Relaxed structures: GaAs/GaAs0.9375Sb0.0625 on AlAs0.875P0.125(001)

Each layer is strained to the substrate's lattice, and an alloy is one quasirandom cell.

Bulk GaAs0.9375Sb0.0625, strained in its (001) plane (GaAs0.9375Sb0.0625), relaxed in r2SCAN+rVV10:
{"group": "P-4m2", "cell": {"a": 7.976, "c": 11.428}, "sites": [["As", "1a", 0, 0, 0], ["As", "1b", 0.5, 0.5, 0], ["As", "1c", 0.5, 0.5, 0.5], ["As", "2g", 0, 0.5, 0.0001], ["As", "2g", 0, 0.5, 0.5003], ["As", "8l", 0.252, 0.2522, 0.2477], ["Ga", "4j", 0, 0.25, 0.1248], ["Ga", "4j", 0, 0.2608, 0.6319], ["Ga", "4k", 0.2504, 0.5, 0.3752], ["Ga", "4k", 0.2518, 0.5, 0.8771], ["Sb", "1d", 0, 0, 0.5]]}

A superlattice of the two layers (47 As, 48 Ga and 1 Sb atoms), relaxed in r2SCAN:
96
Lattice="7.9762 0 0 0 7.9762 0 0 0 34.1268" pbc="T T T"
Ga 3.988 0 0.696
Ga 0 3.999 0.715
Ga 3.988 3.989 0.696
Ga 0 7.965 0.715
As 1.999 3.993 2.123
As 5.978 3.993 2.123
As 1.999 7.972 2.123
As 5.978 7.972 2.123
Ga 1.995 1.994 3.537
Ga 5.981 1.994 3.537
Ga 1.998 5.982 3.545
Ga 5.978 5.982 3.545
As 0 1.994 4.954
As 3.988 1.994 4.957
As 0 5.982 4.958
As 3.988 5.982 4.966
Ga 0 0.001 6.375
Ga 3.988 0.002 6.378
Ga 0 3.987 6.375
Ga 3.988 3.986 6.378
As 1.993 0.001 7.794
As 5.983 0.001 7.794
As 1.993 3.987 7.794
As 5.983 3.987 7.794
Ga 1.993 1.994 9.212
Ga 5.983 1.994 9.212
Ga 1.994 5.982 9.211
Ga 5.982 5.982 9.211
As 0 1.994 10.63
As 3.988 1.994 10.628
As 0 5.982 10.628
As 3.988 5.982 10.629
Ga 0 0 12.046
Ga 3.988 0.001 12.046
Ga 0 3.988 12.046
Ga 3.988 3.987 12.046
As 1.994 0.001 13.464
As 5.983 0.001 13.464
As 1.994 3.988 13.464
As 5.983 3.988 13.464
Ga 1.993 1.994 14.882
Ga 5.983 1.994 14.882
Ga 1.994 5.982 14.88
Ga 5.982 5.982 14.88
As 0 1.994 16.303
As 3.988 1.994 16.299
As 0 5.982 16.299
As 3.988 5.982 16.294
Ga 0 3.99 17.719
Ga 3.988 3.992 17.712
Ga 0 7.974 17.719
Ga 3.988 7.972 17.712
As 1.998 3.993 19.133
As 5.978 3.993 19.133
As 1.998 7.971 19.133
As 5.978 7.971 19.133
Ga 2.005 1.994 20.541
Ga 5.972 1.994 20.541
Ga 1.995 5.982 20.56
Ga 5.981 5.982 20.56
As 0 1.994 21.931
As 3.988 1.994 21.978
As 0 5.982 21.979
As 3.988 5.982 21.985
Ga 0 0.026 23.367
Ga 3.988 0.001 23.404
Ga 0 3.962 23.367
Ga 3.988 3.987 23.404
As 1.975 0.021 24.804
As 6.001 0.021 24.804
As 1.975 3.967 24.804
As 6.001 3.967 24.804
Ga 1.905 5.982 26.178
Ga 6.071 5.982 26.178
Ga 1.99 1.994 26.265
Ga 5.986 1.994 26.265
As 0 1.994 27.692
As 3.988 1.994 27.695
As 0 5.982 27.686
Sb 3.988 5.982 27.69
Ga 0 0.003 29.118
Ga 0 3.985 29.118
Ga 3.988 0.089 29.203
Ga 3.988 3.9 29.203
As 1.973 0.019 30.578
As 6.003 0.019 30.578
As 1.973 3.969 30.578
As 6.003 3.969 30.578
Ga 1.968 1.994 32.015
Ga 6.009 1.994 32.015
Ga 1.993 5.982 31.979
Ga 5.983 5.982 31.979
As 3.988 1.994 33.403
As 0 5.982 33.404
As 3.988 5.982 33.399
As 0 1.994 33.452
